Relaxed point defects in RhTaO4 (Pnc2)

Each is one defect in a periodic cell, named by the atoms that it adds and removes. Nearby atoms may have rearranged, and its site needn't be the most stable one. Unless it was free, the lattice is the bulk crystal's, which may come from another functional.

O in place of one Rh atom (O65Rh15Ta16, charge -1), loosely relaxed in r2SCAN:
96
Lattice="0 9.2783 -5.6165 0 9.2783 5.6165 10.1902 0 -5.6165" pbc="T T T"
O 9.206 7.931 -8.994
O 8.42 5.87 -7.763
O 6.787 8.008 -7.779
O 8.451 10.545 -7.738
Rh 10.166 6.895 -7.602
Rh 10.173 11.638 -7.516
Ta 7.641 9.237 -6.587
Ta 7.577 13.914 -6.582
Ta 7.632 4.625 -6.542
Ta 2.368 9.298 -6.476
O 9.275 3.566 -6.324
O 5.986 5.717 -6.287
O 4.199 8.196 -6.327
O 9.265 8.169 -6.28
O 6.006 10.326 -6.302
O 9.226 12.904 -6.266
O 8.352 1.134 -5.03
O 3.369 5.681 -4.955
O 1.796 8.088 -5.036
O 6.817 8.196 -4.987
O 3.368 10.303 -4.966
O 8.444 10.325 -4.974
O 6.791 12.84 -4.967
O 8.444 14.967 -4.99
O 6.817 3.562 -4.948
O 8.431 5.678 -4.946
Rh 5.074 9.247 -4.88
Rh 5.091 4.622 -4.832
Rh 10.18 9.258 -4.83
Rh 5.069 13.909 -4.82
Rh 10.181 13.934 -4.839
O 0.823 10.572 -4.419
Ta 7.679 2.291 -3.768
Ta 2.509 6.957 -3.776
Ta 2.463 11.543 -3.768
Ta 7.621 11.581 -3.752
Ta 7.668 16.257 -3.799
Ta 7.61 6.976 -3.718
O 6.014 1.225 -3.484
O 4.189 3.368 -3.497
O 5.988 5.876 -3.483
O 4.157 8.029 -3.488
O 9.279 7.986 -3.52
O 5.982 10.508 -3.513
O 4.149 12.636 -3.517
O 9.208 12.73 -3.537
O 5.982 15.134 -3.454
O 9.279 3.388 -3.437
O 0.901 5.844 -3.445
O 0.979 10.352 -2.979
O 3.344 1.218 -2.174
O 1.729 3.414 -2.199
O 8.443 5.863 -2.176
O 6.827 8.043 -2.169
O 3.379 10.517 -2.173
O 8.464 10.537 -2.208
O 3.366 15.144 -2.158
O 6.78 3.375 -2.147
O 3.4 5.877 -2.142
O 1.73 7.946 -2.115
Rh 10.173 11.647 -2.129
O 1.735 12.646 -2.141
O 6.811 12.643 -2.147
Rh 5.08 2.275 -2.035
Rh 5.087 6.982 -2.031
Rh 5.079 11.557 -2.042
Rh 5.078 16.238 -2.028
O 0.932 1.118 -0.992
Ta 2.569 4.626 -0.96
Ta 2.528 9.27 -0.981
Ta 7.827 9.239 -0.885
Ta 2.557 13.901 -0.929
O 9.256 8.122 -0.814
O 4.176 3.533 -0.672
O 5.992 5.746 -0.651
O 4.169 8.225 -0.686
O 5.976 10.342 -0.717
O 4.193 12.81 -0.68
O 0.922 14.969 -0.699
O 0.921 5.685 -0.646
O 0.918 10.371 -0.592
O 3.382 5.742 0.638
O 1.731 8.211 0.643
O 6.82 8.231 0.629
O 3.359 10.33 0.619
O 1.787 3.648 0.655
Rh 5.104 9.302 0.737
O 1.745 12.855 0.664
Rh 0.008 4.621 0.786
Ta 2.557 6.969 1.866
Ta 2.564 11.552 1.883
O 0.944 5.839 2.112
O 4.201 8.038 2.117
O 0.88 10.553 2.054
O 1.74 7.982 3.433
Rh 0.005 6.904 3.546

O in place of one Rh atom (O65Rh15Ta16, charge -3), loosely relaxed in r2SCAN:
96
Lattice="0 9.2783 -5.6165 0 9.2783 5.6165 10.1902 0 -5.6165" pbc="T T T"
O 9.222 7.936 -8.939
O 8.455 10.548 -7.754
O 8.445 5.89 -7.72
O 6.792 8.03 -7.735
Ta 7.648 4.657 -6.495
Ta 2.402 9.253 -6.515
Ta 7.662 9.264 -6.541
Ta 7.656 13.988 -6.393
O 9.279 3.579 -6.339
O 5.99 5.719 -6.28
O 4.173 8.209 -6.327
O 9.283 8.187 -6.282
O 6.014 10.328 -6.302
O 9.249 12.83 -6.28
O 9.253 0.57 -5.109
O 8.134 1.466 -5.037
O 3.329 5.702 -4.968
O 1.753 8.139 -5.031
O 6.839 8.192 -4.969
O 3.376 10.296 -5.001
O 6.798 3.654 -4.869
O 8.459 5.695 -4.921
Rh 5.09 9.24 -4.866
O 8.454 10.33 -4.946
O 6.833 12.843 -4.871
O 8.486 14.988 -4.888
Rh 5.064 4.668 -4.813
Rh 5.107 13.916 -4.789
Ta 2.49 6.995 -3.798
Ta 2.545 11.577 -3.832
Ta 7.622 6.987 -3.669
Ta 7.642 11.553 -3.663
Ta 7.657 16.306 -3.712
O 5.987 1.273 -3.485
Ta 7.528 2.506 -3.513
O 4.167 3.411 -3.457
O 9.274 3.394 -3.463
O 5.989 5.897 -3.491
O 4.163 8.013 -3.493
O 9.299 7.989 -3.549
O 6.01 10.499 -3.509
O 9.25 12.693 -3.52
O 0.926 5.842 -3.447
O 1.04 10.604 -3.357
O 4.185 12.685 -3.44
O 6.032 15.137 -3.434
O 3.367 1.229 -2.204
O 1.745 3.426 -2.202
O 8.444 5.779 -2.168
O 3.4 5.909 -2.155
O 1.727 8 -2.152
O 3.423 10.529 -2.187
O 8.514 10.509 -2.168
O 1.754 12.659 -2.163
O 3.37 15.168 -2.161
Rh 10.185 6.834 -2.125
O 6.887 8.015 -2.141
O 6.862 12.634 -2.073
Rh 5.063 2.299 -1.997
O 6.74 3.46 -1.982
Rh 0.005 6.904 -1.967
Rh 5.111 6.995 -2.024
Rh 0.026 11.621 -1.993
Rh 5.131 11.56 -2.009
Rh 5.084 16.243 -2.013
Ta 2.59 4.653 -0.988
Ta 2.56 9.303 -1.015
Ta 2.582 13.894 -0.962
O 1.033 1.161 -0.896
O 9.229 7.937 -0.852
Ta 7.902 9.236 -0.796
O 4.176 8.224 -0.681
O 6.02 10.283 -0.735
O 0.935 10.357 -0.667
O 4.196 12.815 -0.655
O 0.924 14.934 -0.72
O 4.164 3.534 -0.621
O 0.958 5.679 -0.643
O 6.029 5.782 -0.633
O 1.735 3.571 0.599
O 3.39 5.7 0.641
O 1.753 8.23 0.623
O 3.374 10.353 0.597
O 1.745 12.84 0.645
O 6.859 8.287 0.698
Rh 0.008 4.604 0.768
Rh 0.012 9.272 0.771
Rh 5.109 9.31 0.752
Rh 0.014 13.905 0.782
Ta 2.563 6.973 1.843
Ta 2.581 11.56 1.867
O 0.992 5.812 2.057
O 4.19 8.019 2.112
O 0.919 10.547 2.076
O 1.699 7.973 3.41
Rh 0.023 11.64 3.528

O in place of one Rh atom (O65Rh15Ta16, charge -5), loosely relaxed in r2SCAN:
96
Lattice="0 9.2783 -5.6165 0 9.2783 5.6165 10.1902 0 -5.6165" pbc="T T T"
O 9.139 7.957 -8.966
O 6.743 8.01 -7.774
O 8.405 5.894 -7.746
O 8.455 10.536 -7.725
Rh 10.156 6.928 -7.601
Ta 7.624 9.223 -6.59
Ta 7.607 4.655 -6.522
Ta 7.58 13.894 -6.52
O 9.303 3.648 -6.373
Ta 2.224 9.338 -6.39
O 5.962 5.699 -6.274
O 9.245 8.162 -6.263
O 6.017 10.296 -6.293
O 9.216 12.853 -6.262
O 4.144 8.129 -6.235
O 8.374 1.146 -4.992
O 1.944 7.868 -5.05
O 6.826 8.171 -4.992
O 8.428 10.319 -4.963
O 8.434 14.99 -4.975
O 6.855 3.562 -4.939
O 8.427 5.711 -4.94
Rh 5.071 9.201 -4.856
Rh 10.169 9.266 -4.854
O 3.354 10.256 -4.909
O 6.782 12.816 -4.944
Rh 5.083 4.579 -4.795
Rh 10.179 4.653 -4.837
O 3.358 5.601 -4.831
Rh 5.051 13.885 -4.797
Rh 10.162 13.936 -4.847
Ta 2.485 11.531 -3.752
Ta 7.616 16.264 -3.788
Ta 7.702 2.297 -3.729
Ta 7.589 6.978 -3.675
Ta 7.606 11.542 -3.709
Ta 2.512 6.947 -3.642
O 9.112 12.783 -3.555
O 6.047 1.245 -3.499
O 4.181 3.341 -3.46
O 9.284 3.424 -3.459
O 0.837 5.925 -3.505
O 5.991 5.858 -3.477
O 4.186 8.013 -3.456
O 9.254 8.005 -3.527
O 5.992 10.499 -3.492
O 4.144 12.655 -3.442
O 5.984 15.127 -3.45
O 0.965 10.585 -3.291
O 1.644 3.865 -2.416
O 3.65 0.915 -2.323
O 8.42 5.821 -2.163
O 6.835 8.059 -2.169
O 8.567 10.567 -2.181
O 6.803 3.401 -2.135
Rh 10.149 6.889 -2.075
O 1.727 8.011 -2.072
O 3.378 10.514 -2.122
O 6.826 12.633 -2.113
O 1.753 12.655 -2.124
O 3.292 15.165 -2.053
Rh 5.108 2.241 -2.033
O 3.442 5.867 -2.022
Rh 5.111 6.986 -2.003
Rh 0.002 11.636 -1.958
Rh 5.091 11.57 -2.007
Rh 5.028 16.234 -1.984
O 1.829 1.884 -1.469
Ta 2.564 4.638 -0.874
Ta 7.831 9.308 -0.869
O 9.147 8.058 -0.833
Ta 2.557 9.33 -0.831
Ta 2.504 13.821 -0.75
O 4.13 3.462 -0.655
O 4.179 8.208 -0.685
O 6.013 10.324 -0.704
O 0.885 10.352 -0.676
O 4.185 12.794 -0.666
O 0.887 14.944 -0.736
O 0.935 5.742 -0.628
O 5.991 5.729 -0.631
O 0.663 0.512 -0.074
O 6.81 8.249 0.627
O 1.693 3.561 0.663
O 3.326 5.682 0.726
O 1.724 8.19 0.707
O 3.308 10.361 0.694
O 1.704 12.779 0.678
Rh 5.078 9.304 0.761
Ta 2.547 6.956 2.014
O 0.862 10.57 1.99
O 0.914 5.835 2.112
O 4.183 7.982 2.074
Ta 2.546 11.499 2.274
O 1.634 8.052 3.44
Rh 0.088 11.854 3.399

O in place of one Rh atom (O65Rh15Ta16, charge -2, atomic moments summing to 0.9 μB), loosely relaxed in r2SCAN:
96
Lattice="0 9.2783 -5.6165 0 9.2783 5.6165 10.1902 0 -5.6165" pbc="T T T"
O 9.204 7.939 -8.984
O 8.436 5.872 -7.782
O 6.779 8.023 -7.814
O 8.46 10.551 -7.782
Rh 10.163 6.907 -7.601
Ta 7.629 4.633 -6.572
Ta 7.63 9.253 -6.63
Ta 7.628 13.912 -6.61
Ta 2.388 9.281 -6.426
O 9.266 3.562 -6.338
O 5.993 5.705 -6.308
O 4.156 8.219 -6.338
O 9.248 8.188 -6.292
O 6.009 10.333 -6.312
O 9.252 12.879 -6.286
O 8.263 1.172 -5.106
O 6.812 3.592 -4.967
O 8.462 5.68 -4.983
O 1.788 8.066 -5.017
O 6.801 8.21 -5.025
O 8.451 10.329 -5.009
O 6.837 12.878 -4.984
O 8.467 14.987 -5.02
O 3.357 5.696 -4.907
Rh 5.063 9.256 -4.87
Rh 10.182 9.264 -4.854
O 3.314 10.344 -4.909
Rh 5.144 13.981 -4.852
Rh 5.086 4.634 -4.835
Rh 10.184 13.927 -4.84
O 0.308 9.979 -4.236
Ta 7.646 2.298 -3.795
Ta 7.614 6.979 -3.778
Ta 7.637 11.577 -3.782
Ta 7.677 16.266 -3.822
Ta 2.488 6.985 -3.708
Ta 2.763 11.731 -3.675
O 5.999 1.249 -3.498
O 4.179 3.397 -3.493
O 9.279 3.365 -3.478
O 5.998 5.888 -3.52
O 4.154 8.026 -3.498
O 9.274 7.994 -3.549
O 5.994 10.532 -3.529
O 9.227 12.71 -3.533
O 4.291 12.776 -3.485
O 6.036 15.166 -3.46
O 0.908 5.836 -3.446
O 0.988 10.507 -3.247
O 6.786 3.388 -2.16
O 8.454 5.856 -2.227
O 6.828 8.021 -2.227
O 8.476 10.532 -2.247
O 6.826 12.621 -2.156
O 3.353 1.232 -2.123
O 1.736 3.414 -2.127
O 3.389 5.872 -2.107
Rh 10.182 6.911 -2.092
Rh 5.103 6.977 -2.054
O 1.714 8.009 -2.103
O 3.349 10.508 -2.128
O 1.786 12.653 -2.127
O 3.354 15.139 -2.1
Rh 5.082 2.295 -2.028
Rh 0.012 11.625 -1.973
Rh 5.104 11.556 -2.013
Rh 5.076 16.243 -2.031
O 0.949 1.119 -0.931
Ta 2.58 4.659 -0.902
O 9.225 8.138 -0.852
Ta 7.781 9.247 -0.938
Ta 2.543 9.254 -0.862
O 5.967 10.298 -0.752
Ta 2.546 13.905 -0.81
O 6.038 5.762 -0.701
O 4.18 8.194 -0.707
O 0.922 10.36 -0.661
O 4.18 12.802 -0.674
O 0.908 14.97 -0.726
O 4.188 3.541 -0.64
O 0.937 5.679 -0.645
O 6.82 8.229 0.599
O 1.72 3.491 0.725
O 3.363 5.687 0.692
O 1.734 8.191 0.689
Rh 5.096 9.288 0.74
O 3.359 10.345 0.674
O 1.731 12.837 0.713
Rh 0.001 4.595 0.777
Ta 2.555 6.951 1.972
Ta 2.571 11.556 1.983
O 0.939 5.823 2.091
O 4.181 8.023 2.087
O 0.902 10.532 2.057
O 1.718 7.998 3.463
Rh 0 11.631 3.506

O in place of one Rh atom (O65Rh15Ta16, charge -6, atomic moments summing to 1 μB), loosely relaxed in r2SCAN:
96
Lattice="0 9.2783 -5.6165 0 9.2783 5.6165 10.1902 0 -5.6165" pbc="T T T"
O 9.135 7.982 -8.931
O 8.421 5.879 -7.734
O 6.759 7.99 -7.73
O 8.437 10.512 -7.704
Rh 10.164 6.926 -7.595
Rh 10.183 11.604 -7.61
Ta 7.614 4.671 -6.471
Ta 7.624 9.206 -6.52
Ta 2.237 9.405 -6.49
Ta 7.567 13.853 -6.464
O 9.287 3.664 -6.336
O 5.959 5.712 -6.269
O 4.124 8.119 -6.266
O 5.994 10.273 -6.301
O 9.225 12.806 -6.292
O 9.259 8.153 -6.239
O 1.933 8.111 -4.989
O 3.336 10.312 -4.961
O 8.402 1.127 -4.93
O 6.845 3.565 -4.898
O 3.323 5.621 -4.866
O 8.408 5.73 -4.915
O 6.801 8.151 -4.949
Rh 5.038 9.195 -4.866
O 8.42 10.29 -4.93
O 6.805 12.789 -4.909
Rh 10.158 13.901 -4.874
O 8.425 14.946 -4.939
Rh 5.083 4.598 -4.789
Rh 10.172 4.68 -4.812
Rh 10.187 9.254 -4.814
Rh 5.091 13.888 -4.793
Ta 7.632 16.253 -3.76
Ta 7.693 2.287 -3.692
Ta 2.474 6.981 -3.664
Ta 2.516 11.554 -3.727
O 0.763 6.023 -3.606
Ta 7.58 6.983 -3.591
Ta 7.613 11.5 -3.618
O 9.137 12.707 -3.605
O 6.027 1.228 -3.492
O 4.228 3.332 -3.476
O 9.263 3.432 -3.451
O 5.979 5.85 -3.458
O 4.168 7.996 -3.46
O 9.257 8.001 -3.494
O 5.952 10.49 -3.525
O 0.965 10.582 -3.392
O 4.184 12.661 -3.434
O 6.014 15.118 -3.426
O 1.826 4.1 -2.709
O 3.554 0.916 -2.35
O 8.372 10.393 -2.182
O 6.78 3.36 -2.095
O 8.41 5.792 -2.128
O 3.385 5.883 -2.06
O 1.719 8.032 -2.084
O 6.818 8.043 -2.122
O 3.374 10.516 -2.134
O 1.729 12.65 -2.124
O 6.844 12.629 -2.07
O 3.32 15.108 -2.105
Rh 5.089 2.223 -2.031
Rh 10.16 6.878 -2.048
Rh 5.077 6.96 -1.99
Rh 5.109 11.55 -1.997
Rh 5.039 16.226 -1.983
O 2.041 2.319 -1.326
Ta 2.516 4.442 -0.972
Ta 7.852 9.25 -0.781
Ta 2.556 9.327 -0.805
Ta 2.53 13.821 -0.779
O 9.1 7.927 -0.711
O 4.166 8.207 -0.682
O 0.871 10.333 -0.685
O 6.021 10.313 -0.667
O 4.207 12.798 -0.666
O 0.91 14.95 -0.721
O 0.548 0.58 -0.648
O 4.212 3.517 -0.631
O 0.954 5.678 -0.647
O 5.999 5.725 -0.641
O 1.687 12.708 0.589
O 3.357 5.658 0.667
O 1.737 8.186 0.693
O 6.762 8.229 0.692
O 3.305 10.407 0.668
O 1.706 3.631 0.762
Rh 5.056 9.314 0.773
Ta 2.595 6.895 1.947
O 0.916 5.868 2.119
O 4.19 7.973 2.083
O 0.918 10.515 2.095
Ta 2.518 11.597 2.234
O 1.701 7.968 3.442
Rh 0.14 11.925 3.415

O in place of one Ta atom (O65Rh16Ta15, charge -1, atomic moments summing to 1.8 μB), loosely relaxed in r2SCAN:
96
Lattice="0 9.2783 -5.6165 0 9.2783 5.6165 10.1902 0 -5.6165" pbc="T T T"
O 9.263 8.028 -9.091
O 8.428 5.884 -7.767
O 6.826 8.023 -7.763
O 8.411 10.521 -7.748
Rh 10.176 6.977 -7.61
Rh 10.154 11.538 -7.566
Ta 2.55 9.297 -6.628
Ta 7.671 4.654 -6.519
Ta 7.593 9.275 -6.525
Ta 7.639 13.918 -6.547
O 9.312 3.581 -6.281
O 6.024 5.716 -6.29
O 4.158 8.192 -6.266
O 9.26 8.24 -6.293
O 5.969 10.347 -6.308
O 9.277 12.86 -6.281
O 8.451 1.054 -4.954
O 3.406 5.682 -5.039
O 1.737 8.225 -4.965
O 3.363 10.332 -5.029
O 8.415 10.374 -4.963
O 6.839 3.565 -4.944
O 8.482 5.7 -4.924
O 6.824 8.213 -4.933
Rh 10.178 9.342 -4.863
O 6.828 12.869 -4.947
O 8.465 14.98 -4.947
Rh 5.107 4.628 -4.837
Rh 0 9.269 -4.822
Rh 5.076 9.277 -4.823
Rh 5.074 13.925 -4.827
Ta 2.603 6.904 -3.86
Ta 7.633 2.304 -3.74
Ta 7.645 6.95 -3.735
Ta 2.57 11.465 -3.673
Ta 7.644 11.63 -3.723
Ta 7.636 16.227 -3.742
O 5.981 1.256 -3.523
O 9.296 3.346 -3.485
O 4.149 3.448 -3.452
O 0.939 5.913 -3.463
O 5.995 5.904 -3.484
O 9.286 8.017 -3.482
O 6.011 10.555 -3.509
O 4.168 12.72 -3.477
O 9.31 12.664 -3.498
O 5.986 15.181 -3.492
O 4.173 8.021 -3.449
O 0.879 10.482 -3.429
O 3.472 10.655 -2.277
O 3.362 1.278 -2.187
O 1.73 3.376 -2.196
O 3.329 5.956 -2.158
O 1.636 7.996 -2.248
O 1.656 12.639 -2.167
O 3.377 15.191 -2.187
O 6.829 3.391 -2.147
O 8.461 5.884 -2.14
O 6.844 8.013 -2.136
O 8.464 10.535 -2.146
Rh 5.117 11.647 -2.055
O 6.901 12.699 -2.135
Rh 5.078 2.342 -2.046
Rh 5.09 7 -1.958
Rh 5.083 16.243 -2.025
O 2.199 8.841 -1.436
Ta 2.539 13.896 -1.071
Ta 2.521 4.593 -0.968
Ta 7.659 9.281 -0.941
O 0.919 1.069 -0.653
O 4.185 3.586 -0.686
O 6.012 5.712 -0.676
O 9.293 8.204 -0.684
O 6.003 10.324 -0.724
O 4.186 12.866 -0.685
O 0.917 5.727 -0.642
O 0.956 15.015 -0.638
O 4.304 7.99 -0.528
O 0.759 10.575 -0.486
O 1.778 3.589 0.636
O 3.37 5.714 0.604
O 6.853 8.194 0.641
O 1.763 12.899 0.59
Rh 5.079 9.217 0.699
O 3.479 10.355 0.698
Rh 0.043 4.628 0.817
O 1.552 8.176 0.799
Rh 0.034 13.931 0.792
Ta 2.575 11.533 1.712
Ta 2.529 7.012 1.763
O 0.963 5.798 2.226
O 4.165 8.056 2.161
O 0.927 10.525 2.16
O 1.729 7.997 3.478
Rh 0.019 6.938 3.596
Rh 0.019 11.602 3.594

O in place of one Ta atom (O65Rh16Ta15, charge -3, atomic moments summing to 1.8 μB), loosely relaxed in r2SCAN:
96
Lattice="0 9.2783 -5.6165 0 9.2783 5.6165 10.1902 0 -5.6165" pbc="T T T"
O 9.261 8.009 -9.13
O 8.368 5.843 -7.727
Rh 10.156 6.902 -7.677
O 6.826 8.029 -7.736
O 8.444 10.544 -7.726
Ta 2.542 9.263 -6.642
Ta 7.609 4.623 -6.465
Ta 7.641 9.281 -6.512
Ta 7.647 13.916 -6.514
O 9.255 3.556 -6.284
O 5.976 5.703 -6.282
O 4.17 8.212 -6.283
O 9.273 8.229 -6.347
O 5.994 10.348 -6.31
O 9.265 12.841 -6.296
O 3.317 5.707 -4.988
O 1.729 8.226 -5.034
O 3.355 10.34 -5.001
O 8.454 1.062 -4.91
O 6.793 3.567 -4.895
O 8.453 5.716 -4.915
O 6.829 8.228 -4.929
O 8.432 10.373 -4.946
O 6.822 12.856 -4.925
O 8.451 14.97 -4.922
Rh 5.04 4.649 -4.801
Rh 10.186 4.644 -4.831
Rh 0.015 9.273 -4.825
Rh 5.087 9.292 -4.827
Rh 5.062 13.908 -4.824
Ta 2.501 11.629 -3.839
Ta 7.642 2.326 -3.693
Ta 7.636 6.971 -3.705
Ta 2.513 7.095 -3.663
Ta 7.64 11.609 -3.697
Ta 7.641 16.207 -3.679
O 6.005 1.263 -3.482
O 9.275 3.379 -3.494
O 0.932 5.831 -3.486
O 5.995 5.922 -3.499
O 9.286 8.013 -3.517
O 0.925 10.53 -3.459
O 6.012 10.539 -3.491
O 4.149 12.662 -3.47
O 9.29 12.658 -3.494
O 5.976 15.169 -3.5
O 4.098 3.479 -3.387
O 4.205 8.065 -3.444
O 1.599 7.9 -2.273
O 3.494 10.519 -2.32
O 3.359 1.282 -2.151
O 1.703 3.35 -2.195
O 3.428 5.912 -2.167
O 1.769 12.607 -2.157
O 3.369 15.189 -2.206
O 6.817 3.397 -2.115
O 8.451 5.885 -2.123
O 6.863 8.035 -2.109
O 8.442 10.523 -2.119
O 6.874 12.692 -2.127
Rh 5.069 2.339 -2.021
Rh 5.12 7.009 -1.951
Rh 0.013 11.562 -1.952
Rh 5.096 11.598 -1.999
Rh 10.187 11.587 -2.022
Rh 5.078 16.237 -2.025
O 2.91 9.693 -1.474
Ta 2.548 4.642 -1.078
Ta 2.572 13.97 -0.971
Ta 7.663 9.278 -0.866
O 0.924 1.074 -0.663
O 0.911 5.676 -0.697
O 6.007 5.696 -0.668
O 9.301 8.209 -0.693
O 6.012 10.319 -0.69
O 0.905 14.974 -0.69
O 4.137 3.541 -0.64
O 4.152 12.83 -0.646
O 4.286 7.987 -0.499
O 0.843 10.577 -0.505
O 1.694 3.577 0.579
O 3.326 5.643 0.584
O 1.726 12.871 0.6
O 1.608 8.19 0.695
O 6.862 8.168 0.674
Rh 0.017 9.333 0.709
Rh 5.099 9.214 0.754
O 3.539 10.38 0.804
Rh 0.015 13.909 0.787
Ta 2.527 7.021 1.694
Ta 2.546 11.538 1.734
O 0.957 5.83 2.168
O 4.161 8.036 2.157
O 0.923 10.494 2.167
O 1.729 7.995 3.421
Rh 0.01 6.938 3.572

O in place of one Ta atom (O65Rh16Ta15, charge -5), loosely relaxed in r2SCAN:
96
Lattice="0 9.2783 -5.6165 0 9.2783 5.6165 10.1902 0 -5.6165" pbc="T T T"
O 9.207 8.036 -9.188
O 8.346 5.812 -7.776
O 6.832 8.05 -7.765
Rh 10.088 6.961 -7.703
O 8.455 10.539 -7.75
Ta 7.614 4.629 -6.45
Ta 7.631 9.306 -6.505
Ta 7.68 13.907 -6.525
O 4.202 8.231 -6.356
Ta 2.544 9.287 -6.433
O 5.985 10.382 -6.372
O 9.271 3.577 -6.33
O 5.986 5.72 -6.333
O 9.223 8.232 -6.346
O 9.317 12.884 -6.281
O 8.439 1.058 -4.955
O 8.468 5.724 -4.959
O 6.822 8.23 -4.951
O 3.366 10.423 -4.961
O 8.417 10.414 -4.978
O 6.826 12.869 -4.955
O 8.454 15.004 -4.959
O 6.799 3.533 -4.938
Rh 5.05 4.636 -4.859
O 3.376 5.802 -4.896
O 1.811 8.265 -4.889
Rh 5.089 9.322 -4.885
Rh 5.051 13.91 -4.871
Rh 0.03 9.29 -4.849
Ta 7.658 2.316 -3.681
Ta 7.656 6.986 -3.723
Ta 7.654 11.644 -3.692
Ta 7.612 16.211 -3.688
O 5.993 1.24 -3.579
O 9.26 3.395 -3.571
O 6.057 5.835 -3.583
O 6.014 10.568 -3.559
O 5.957 15.159 -3.553
O 4.119 3.412 -3.505
O 0.97 5.968 -3.46
O 9.278 8.006 -3.538
O 4.281 8.084 -3.528
O 0.893 10.556 -3.518
O 4.165 12.732 -3.514
O 9.296 12.704 -3.526
Ta 2.557 11.543 -3.44
Ta 2.555 7.275 -3.153
O 1.228 8.315 -2.354
O 3.324 1.264 -2.168
O 1.693 3.359 -2.17
O 8.466 5.875 -2.16
O 3.47 10.556 -2.18
Rh 5.055 2.325 -2.096
O 6.831 3.389 -2.139
O 3.441 5.772 -2.132
Rh 5.179 6.886 -2.083
O 6.872 8.008 -2.15
O 8.424 10.518 -2.148
Rh 5.106 11.639 -2.082
O 1.737 12.74 -2.053
O 6.873 12.698 -2.142
O 3.369 15.217 -2.148
Rh 5.084 16.263 -2.066
Rh 0.033 11.606 -1.951
Rh 10.172 11.596 -2.043
O 2.99 8.13 -1.271
Ta 2.476 4.541 -0.885
Ta 7.64 9.273 -0.873
O 5.996 10.322 -0.782
Ta 2.634 14.088 -0.756
O 0.902 1.102 -0.71
O 4.161 3.531 -0.717
O 6.035 5.671 -0.727
O 0.91 5.757 -0.743
O 9.299 8.22 -0.724
O 4.167 12.845 -0.731
O 0.934 15.079 -0.666
O 4.302 7.856 -0.613
O 0.894 10.596 -0.502
O 3.321 5.696 0.649
O 6.825 8.158 0.63
O 1.739 3.564 0.657
Rh 5.058 9.235 0.675
Rh 0.002 9.358 0.714
O 3.46 10.346 0.693
O 1.76 12.929 0.696
Rh 0.025 4.65 0.751
O 1.559 8.193 0.839
Rh 0.057 14 0.805
Ta 2.534 11.477 1.744
Ta 2.495 7.025 1.831
O 4.174 8.047 2.095
O 0.874 10.508 2.145
O 0.935 5.807 2.171
O 1.743 8.032 3.528
Rh 0.021 6.954 3.569

O in place of one Ta atom (O65Rh16Ta15, charge -2, atomic moments summing to 0.9 μB), loosely relaxed in r2SCAN:
96
Lattice="0 9.2783 -5.6165 0 9.2783 5.6165 10.1902 0 -5.6165" pbc="T T T"
O 9.262 8.027 -9.098
O 8.431 5.883 -7.752
O 6.832 8.028 -7.749
O 8.408 10.519 -7.736
Rh 10.18 6.982 -7.611
Rh 10.155 11.539 -7.565
Ta 2.55 9.298 -6.641
Ta 7.676 4.655 -6.494
Ta 7.597 9.277 -6.5
Ta 7.636 13.917 -6.531
O 9.305 3.577 -6.288
O 6.028 5.717 -6.292
O 4.157 8.192 -6.27
O 9.263 8.244 -6.297
O 5.971 10.346 -6.312
O 9.274 12.859 -6.283
O 3.403 5.682 -5.053
O 1.733 8.224 -4.975
O 3.365 10.328 -5.036
O 8.416 10.378 -4.951
O 8.45 1.053 -4.942
O 6.834 3.565 -4.931
O 8.486 5.702 -4.907
O 6.825 8.211 -4.921
Rh 10.183 9.344 -4.863
O 6.826 12.866 -4.936
O 8.461 14.98 -4.935
Rh 5.101 4.634 -4.835
Rh -0.001 9.267 -4.822
Rh 5.075 9.278 -4.824
Rh 5.071 13.93 -4.834
Ta 2.601 6.904 -3.873
Ta 7.634 2.305 -3.725
Ta 7.65 6.951 -3.714
Ta 2.575 11.466 -3.682
Ta 7.638 11.627 -3.7
Ta 7.635 16.226 -3.72
O 5.982 1.256 -3.528
O 9.289 3.339 -3.492
O 4.139 3.449 -3.454
O 0.941 5.913 -3.468
O 6.001 5.909 -3.487
O 4.172 8.017 -3.457
O 9.282 8.019 -3.486
O 6.017 10.549 -3.515
O 4.154 12.727 -3.483
O 9.304 12.663 -3.502
O 5.991 15.181 -3.497
O 0.88 10.485 -3.434
O 1.633 8.009 -2.268
O 3.474 10.656 -2.283
O 3.362 1.282 -2.194
O 1.727 3.372 -2.209
O 3.322 5.958 -2.166
O 1.652 12.633 -2.173
O 3.382 15.201 -2.198
O 6.828 3.393 -2.137
O 8.464 5.878 -2.127
O 6.841 8.008 -2.122
O 8.461 10.531 -2.132
Rh 5.116 11.647 -2.06
O 6.903 12.707 -2.123
Rh 5.078 2.34 -2.048
Rh 5.082 6.993 -1.959
Rh 5.088 16.245 -2.024
O 2.241 8.826 -1.457
Ta 2.539 13.898 -1.091
Ta 2.516 4.595 -0.975
Ta 7.654 9.278 -0.919
O 0.92 1.065 -0.658
O 4.183 3.588 -0.695
O 6.018 5.713 -0.682
O 9.288 8.207 -0.689
O 6.004 10.318 -0.73
O 4.181 12.875 -0.695
O 0.929 5.729 -0.646
O 0.959 15.015 -0.639
O 4.296 7.973 -0.511
O 0.769 10.582 -0.483
O 1.776 3.582 0.626
O 3.369 5.707 0.596
O 1.761 12.905 0.581
O 6.849 8.193 0.658
Rh 5.071 9.22 0.703
O 3.479 10.359 0.689
Rh 0.046 4.623 0.815
O 1.551 8.177 0.792
Rh 0.031 13.928 0.793
Ta 2.527 7.012 1.748
Ta 2.573 11.537 1.696
O 0.984 5.793 2.232
O 4.159 8.059 2.164
O 0.933 10.521 2.158
O 1.727 7.996 3.473
Rh 0.02 6.939 3.599
Rh 0.015 11.601 3.59
